Relaxed structures from a DFT study of WF6 adsorbed on dried amorphous SiO2, with strained, exposed Si and 1.4 free OH per nm²

They can include metastable forms and reference structures, such as a clean host or a free molecule. Learned potentials proposed many of the starting structures, and made any amorphous part.

A slab (F6H8O58Si29W), relaxed in r2SCAN+rVV10 with the first 34 atoms held:
102
Lattice="12.0481 0 0 -0.1842 12.0409 0 0 0 31" pbc="T T F"
H 6.495 8.504 5
H 1.397 2.37 5.221
H 5.891 4.253 5.189
H 11.44 11.547 5.236
O 0.269 11.591 5.618
O 0.771 2.226 5.933
O 8.161 3.645 6.092
H 10.633 4.226 6.212
Si 6.606 3.958 6.436
Si 6.571 8.685 6.449
Si 0.771 0.764 6.654
O 7.192 10.182 6.744
H 2.94 4.14 6.884
Si 9.444 3.98 7.027
O 5.941 2.668 7.147
O 7.549 7.546 7.092
O 5.076 8.57 7.086
O 2.237 0.405 7.21
O 6.488 5.182 7.481
O 9.145 0.083 7.704
O 11.695 0.874 7.784
O 9.067 5.368 7.81
O 3.884 10.753 7.875
O 9.703 2.679 7.951
Si 7.654 6.183 7.968
Si 7.948 10.878 8
Si 3.326 0.06 8.346
Si 10.2 1.178 8.301
Si 4.285 9.267 8.312
O 8.806 9.659 8.647
O 2.967 8.441 8.835
O 6.863 11.426 9.101
O 5.329 9.28 9.562
O 2.308 11.819 9.685
Si 2.977 4.296 8.354
O 3.068 5.887 8.524
Si 5.339 2.506 8.635
O 4.485 1.142 8.651
O 4.331 3.697 9.005
O 1.738 3.644 9.197
O 7.388 6.407 9.55
Si 2.86 7.042 9.606
O 6.589 2.646 9.651
O 10.464 1.079 9.869
O 1.401 6.8 10.274
Si 9.112 9.527 10.276
O 9.166 3.247 10.546
O 4.095 7.124 10.668
O 10.527 10.165 10.727
Si 7.072 11.624 10.681
Si 7.731 2.518 10.763
Si 1.365 3.326 10.755
O 9.013 7.996 10.785
O 8.117 0.939 10.858
Si 10.456 2.301 10.922
O 11.806 3.168 10.877
Si 7.736 7.009 11.01
Si 5.047 8.422 10.956
O 7.957 10.339 11.084
Si 2.031 0.295 11.161
O 2.085 1.934 11.211
O 6.453 7.873 11.527
O 0.317 11.908 11.497
O 5.798 11.924 11.647
O 1.79 4.632 11.665
Si 1.209 6.171 11.763
O 4.309 9.394 12.008
Si 11.34 10.757 12.011
O 8.065 5.893 12.137
O 7.217 2.966 12.202
O 10.217 1.593 12.335
O 2.831 11.652 12.26
O 11.751 6.103 12.364
O 0.221 9.552 12.565
O 1.945 7.319 12.675
Si 3.611 10.442 13.025
F 4.006 3.106 13.056
O 10.263 11.327 13.144
Si 9.339 0.518 13.228
Si 6.271 0.071 13.281
O 7.705 11.707 13.317
Si 1.204 8.58 13.42
Si 7.546 2.644 13.762
Si 8.25 5.69 13.757
O 2.471 9.566 13.868
O 4.866 11.161 13.864
O 6.273 1.562 14
F 1.582 2.894 14.021
Si 11.4 6.354 13.958
O 9.786 6.167 14.098
O 8.831 1.739 14.249
O 7.869 4.166 14.278
F 3.003 5.092 14.364
H 7.197 7.553 14.415
O 0.099 7.778 14.371
O 7.207 6.609 14.582
W 3.243 3.308 14.714
O 0.063 5.25 14.912
H 11.663 4.408 15.015
F 3.484 1.517 15.063
F 4.893 3.669 15.443
F 2.474 3.529 16.369

A slab (F6H8O58Si29W), relaxed in r2SCAN+rVV10 with the first 34 atoms held:
102
Lattice="12.0481 0 0 -0.1842 12.0409 0 0 0 31" pbc="T T F"
H 6.495 8.504 5
H 1.397 2.37 5.221
H 5.891 4.253 5.189
H 11.44 11.547 5.236
O 0.269 11.591 5.618
O 0.771 2.226 5.933
O 8.161 3.645 6.092
H 10.633 4.226 6.212
Si 6.606 3.958 6.436
Si 6.571 8.685 6.449
Si 0.771 0.764 6.654
O 7.192 10.182 6.744
H 2.94 4.14 6.884
Si 9.444 3.98 7.027
O 5.941 2.668 7.147
O 7.549 7.546 7.092
O 5.076 8.57 7.086
O 2.237 0.405 7.21
O 6.488 5.182 7.481
O 9.145 0.083 7.704
O 11.695 0.874 7.784
O 9.067 5.368 7.81
O 3.884 10.753 7.875
O 9.703 2.679 7.951
Si 7.654 6.183 7.968
Si 7.948 10.878 8
Si 3.326 0.06 8.346
Si 10.2 1.178 8.301
Si 4.285 9.267 8.312
O 8.806 9.659 8.647
O 2.967 8.441 8.835
O 6.863 11.426 9.101
O 5.329 9.28 9.562
O 2.308 11.819 9.685
Si 2.976 4.295 8.352
O 3.067 5.887 8.523
Si 5.339 2.507 8.634
O 4.484 1.142 8.651
O 4.329 3.696 9.005
O 1.736 3.643 9.194
O 7.395 6.402 9.553
Si 2.858 7.042 9.604
O 6.588 2.651 9.651
O 10.47 1.083 9.869
O 1.399 6.799 10.272
Si 9.109 9.524 10.279
O 9.166 3.25 10.544
O 4.089 7.123 10.67
O 10.525 10.163 10.732
Si 7.074 11.624 10.681
O 8.12 0.94 10.846
Si 7.732 2.516 10.758
Si 1.365 3.326 10.753
O 9.011 7.993 10.787
Si 10.455 2.304 10.92
O 11.806 3.172 10.881
Si 7.734 7.007 11.018
Si 5.046 8.421 10.954
O 7.954 10.337 11.084
Si 2.029 0.294 11.16
O 2.083 1.934 11.212
O 6.445 7.863 11.521
O 0.316 11.906 11.497
O 5.8 11.927 11.647
O 1.796 4.632 11.662
Si 1.213 6.171 11.761
O 4.307 9.395 12.004
Si 11.339 10.756 12.013
O 8.057 5.887 12.148
O 7.219 2.957 12.2
O 10.215 1.599 12.334
O 2.829 11.654 12.262
O 11.759 6.099 12.367
O 0.222 9.552 12.568
O 1.95 7.319 12.672
F 4.004 3.081 13.046
Si 3.614 10.443 13.024
O 10.269 11.334 13.148
Si 9.343 0.522 13.231
Si 6.274 0.069 13.281
O 7.709 11.717 13.31
Si 1.208 8.58 13.419
Si 7.545 2.64 13.76
Si 8.27 5.696 13.765
O 2.475 9.564 13.869
O 4.864 11.166 13.863
O 6.273 1.561 14.004
F 1.583 2.878 14.02
Si 11.415 6.348 13.961
O 9.807 6.139 14.104
O 8.835 1.745 14.253
O 7.841 4.169 14.276
F 3.015 5.088 14.336
O 0.111 7.773 14.374
O 7.361 6.738 14.603
W 3.242 3.301 14.7
H 6.444 6.512 14.763
O 0.088 5.244 14.911
H 11.678 4.407 15.018
F 3.509 1.526 15.087
F 4.896 3.704 15.416
F 2.482 3.546 16.356

A slab (F6H8O58Si29W), relaxed in r2SCAN+rVV10 with the first 34 atoms held:
102
Lattice="12.0481 0 0 -0.1842 12.0409 0 0 0 31" pbc="T T F"
H 6.495 8.504 5
H 1.397 2.37 5.221
H 5.891 4.253 5.189
H 11.44 11.547 5.236
O 0.269 11.591 5.618
O 0.771 2.226 5.933
O 8.161 3.645 6.092
H 10.633 4.226 6.212
Si 6.606 3.958 6.436
Si 6.571 8.685 6.449
Si 0.771 0.764 6.654
O 7.192 10.182 6.744
H 2.94 4.14 6.884
Si 9.444 3.98 7.027
O 5.941 2.668 7.147
O 7.549 7.546 7.092
O 5.076 8.57 7.086
O 2.237 0.405 7.21
O 6.488 5.182 7.481
O 9.145 0.083 7.704
O 11.695 0.874 7.784
O 9.067 5.368 7.81
O 3.884 10.753 7.875
O 9.703 2.679 7.951
Si 7.654 6.183 7.968
Si 7.948 10.878 8
Si 3.326 0.06 8.346
Si 10.2 1.178 8.301
Si 4.285 9.267 8.312
O 8.806 9.659 8.647
O 2.967 8.441 8.835
O 6.863 11.426 9.101
O 5.329 9.28 9.562
O 2.308 11.819 9.685
Si 2.982 4.294 8.355
O 3.069 5.886 8.524
Si 5.342 2.503 8.633
O 4.484 1.142 8.651
O 4.34 3.698 9.006
O 1.749 3.64 9.203
O 6.601 2.626 9.639
O 7.386 6.406 9.55
Si 2.86 7.041 9.606
O 10.457 1.075 9.87
O 1.405 6.799 10.28
Si 9.112 9.525 10.275
O 9.17 3.24 10.55
O 4.096 7.122 10.666
O 10.53 10.157 10.72
Si 7.068 11.62 10.684
Si 7.733 2.515 10.761
Si 1.373 3.323 10.762
O 9.011 7.994 10.784
O 8.115 0.935 10.889
Si 10.462 2.295 10.925
O 11.813 3.159 10.874
Si 7.732 7.01 11.01
Si 5.045 8.421 10.955
O 7.958 10.338 11.084
Si 2.024 0.291 11.159
O 2.092 1.93 11.218
O 6.452 7.877 11.527
O 0.308 11.907 11.483
O 5.785 11.917 11.64
O 1.788 4.629 11.673
Si 1.206 6.165 11.767
O 4.301 9.388 12.007
Si 11.333 10.757 12.006
O 8.057 5.894 12.137
O 7.198 2.987 12.183
O 10.234 1.593 12.342
O 2.818 11.644 12.261
O 11.742 6.105 12.356
O 0.216 9.556 12.567
O 1.939 7.308 12.689
Si 3.6 10.434 13.024
O 10.232 11.32 13.121
Si 9.317 0.521 13.209
Si 6.25 0.075 13.275
O 7.681 11.705 13.325
Si 1.192 8.576 13.422
Si 7.514 2.653 13.743
Si 8.239 5.691 13.757
O 2.463 9.559 13.872
O 4.85 11.162 13.862
O 6.237 1.577 13.973
F 1.933 2.624 14.04
Si 11.393 6.344 13.951
O 9.779 6.153 14.098
O 8.801 1.749 14.218
O 7.831 4.171 14.275
H 7.234 7.572 14.434
O 0.083 7.774 14.367
F 0.913 0.261 14.453
O 7.211 6.625 14.585
O 0.061 5.234 14.891
H 11.621 4.423 15.057
F 3.18 0.899 15.543
W 1.504 1.64 15.527
F 11.848 2.367 15.476
F 2.063 3.002 16.616
F 1.024 0.661 17.006

A slab (F6H8O58Si29W), relaxed in r2SCAN+rVV10 with the first 34 atoms held:
102
Lattice="12.0481 0 0 -0.1842 12.0409 0 0 0 31" pbc="T T F"
H 6.495 8.504 5
H 1.397 2.37 5.221
H 5.891 4.253 5.189
H 11.44 11.547 5.236
O 0.269 11.591 5.618
O 0.771 2.226 5.933
O 8.161 3.645 6.092
H 10.633 4.226 6.212
Si 6.606 3.958 6.436
Si 6.571 8.685 6.449
Si 0.771 0.764 6.654
O 7.192 10.182 6.744
H 2.94 4.14 6.884
Si 9.444 3.98 7.027
O 5.941 2.668 7.147
O 7.549 7.546 7.092
O 5.076 8.57 7.086
O 2.237 0.405 7.21
O 6.488 5.182 7.481
O 9.145 0.083 7.704
O 11.695 0.874 7.784
O 9.067 5.368 7.81
O 3.884 10.753 7.875
O 9.703 2.679 7.951
Si 7.654 6.183 7.968
Si 7.948 10.878 8
Si 3.326 0.06 8.346
Si 10.2 1.178 8.301
Si 4.285 9.267 8.312
O 8.806 9.659 8.647
O 2.967 8.441 8.835
O 6.863 11.426 9.101
O 5.329 9.28 9.562
O 2.308 11.819 9.685
Si 2.982 4.292 8.354
O 3.074 5.885 8.518
Si 5.342 2.504 8.633
O 4.484 1.141 8.651
O 4.338 3.697 9.006
O 1.75 3.635 9.202
O 6.599 2.636 9.638
O 7.388 6.407 9.551
Si 2.865 7.038 9.601
O 10.457 1.075 9.871
O 1.408 6.79 10.269
Si 9.11 9.528 10.276
O 9.17 3.244 10.544
O 4.1 7.119 10.662
O 10.527 10.164 10.725
Si 7.068 11.623 10.683
Si 7.732 2.52 10.759
Si 1.374 3.318 10.761
O 9.014 7.996 10.782
O 8.11 0.94 10.877
Si 10.458 2.297 10.924
O 11.814 3.156 10.873
Si 7.738 7.01 11.009
Si 5.048 8.419 10.954
O 7.955 10.339 11.085
Si 2.029 0.289 11.162
O 2.093 1.928 11.229
O 6.455 7.873 11.529
O 0.313 11.905 11.495
O 5.783 11.917 11.637
O 1.792 4.622 11.672
Si 1.208 6.158 11.755
O 4.309 9.381 12.013
Si 11.33 10.76 12.011
O 8.065 5.898 12.14
O 7.201 2.994 12.182
O 10.219 1.602 12.342
O 11.742 6.092 12.335
O 2.82 11.63 12.256
O 0.199 9.553 12.585
O 1.935 7.307 12.675
Si 3.601 10.427 13.026
O 10.247 11.341 13.131
Si 9.317 0.532 13.226
Si 6.248 0.078 13.272
O 7.682 11.715 13.314
Si 1.188 8.567 13.419
Si 7.506 2.659 13.743
Si 8.248 5.686 13.758
Si 11.409 6.307 13.936
O 2.46 9.549 13.867
O 4.849 11.162 13.862
O 6.233 1.579 13.968
O 9.805 6.082 14.1
O 8.795 1.764 14.225
O 7.809 4.178 14.281
H 7.157 7.564 14.283
O 0.083 7.745 14.357
F 9.283 9.028 14.488
O 7.258 6.66 14.587
O 0.125 5.216 14.858
H 11.749 4.365 14.986
F 11.352 10.082 15.746
F 9.108 11.301 15.811
W 9.647 9.576 16.209
F 10.206 7.881 16.626
F 7.909 9.176 16.651
F 9.953 10.083 17.947

A slab (F6H8O58Si29W), relaxed in r2SCAN+rVV10 with the first 34 atoms held:
102
Lattice="12.0481 0 0 -0.1842 12.0409 0 0 0 31" pbc="T T F"
H 6.495 8.504 5
H 1.397 2.37 5.221
H 5.891 4.253 5.189
H 11.44 11.547 5.236
O 0.269 11.591 5.618
O 0.771 2.226 5.933
O 8.161 3.645 6.092
H 10.633 4.226 6.212
Si 6.606 3.958 6.436
Si 6.571 8.685 6.449
Si 0.771 0.764 6.654
O 7.192 10.182 6.744
H 2.94 4.14 6.884
Si 9.444 3.98 7.027
O 5.941 2.668 7.147
O 7.549 7.546 7.092
O 5.076 8.57 7.086
O 2.237 0.405 7.21
O 6.488 5.182 7.481
O 9.145 0.083 7.704
O 11.695 0.874 7.784
O 9.067 5.368 7.81
O 3.884 10.753 7.875
O 9.703 2.679 7.951
Si 7.654 6.183 7.968
Si 7.948 10.878 8
Si 3.326 0.06 8.346
Si 10.2 1.178 8.301
Si 4.285 9.267 8.312
O 8.806 9.659 8.647
O 2.967 8.441 8.835
O 6.863 11.426 9.101
O 5.329 9.28 9.562
O 2.308 11.819 9.685
Si 3.083 4.316 8.331
O 3.136 5.905 8.508
Si 5.367 2.49 8.628
O 4.47 1.154 8.663
O 4.432 3.733 9.011
O 1.87 3.611 9.131
O 6.681 2.557 9.549
O 7.34 6.399 9.544
Si 2.856 7.038 9.597
O 10.44 1.15 9.893
O 1.383 6.766 10.219
Si 9.085 9.455 10.26
O 11.793 3.382 10.462
Si 1.355 3.357 10.643
O 10.537 10.05 10.588
O 9.123 3.25 10.688
O 4.06 7.133 10.688
Si 7.111 11.581 10.71
Si 7.714 2.443 10.753
Si 10.544 2.457 10.846
O 8.962 7.934 10.78
O 8.146 0.89 10.894
Si 7.671 6.969 11.024
Si 5.005 8.435 10.969
Si 1.948 0.302 11.105
O 7.991 10.303 11.123
O 1.943 1.937 11.194
O 0.25 11.853 11.276
O 6.407 7.87 11.544
O 1.757 4.607 11.622
Si 1.137 6.124 11.698
Si 11.337 10.694 11.828
O 5.896 11.767 11.794
O 4.217 9.404 12.005
O 6.948 2.834 12.097
O 7.966 5.81 12.116
O 11.658 6.046 12.247
O 2.644 11.603 12.237
O 10.828 2.003 12.367
O 0.162 9.493 12.45
O 1.843 7.246 12.655
O 10.316 11.438 12.871
Si 3.377 10.376 13.006
Si 10.264 0.912 13.406
Si 1.055 8.495 13.366
Si 5.82 11.922 13.431
Si 7.503 2.391 13.555
O 8.726 1.317 13.676
Si 8.218 5.433 13.7
F 8.662 8.88 13.76
Si 11.314 6.246 13.855
O 2.293 9.478 13.854
O 4.469 11.183 13.929
O 6.254 1.386 14.021
O 9.724 5.979 14.038
O 7.054 10.998 14.044
O 8.064 3.822 14.095
O -0.082 7.716 14.273
H 6.759 6.967 14.542
O 7.095 6.073 14.645
F 11.067 1.095 14.745
O 0.097 5.186 14.755
H 11.791 4.304 14.882
F 6.305 8.671 14.872
W 7.809 9.758 15.155
F 9.321 10.761 15.462
F 8.425 8.427 16.282
F 6.993 10.51 16.625
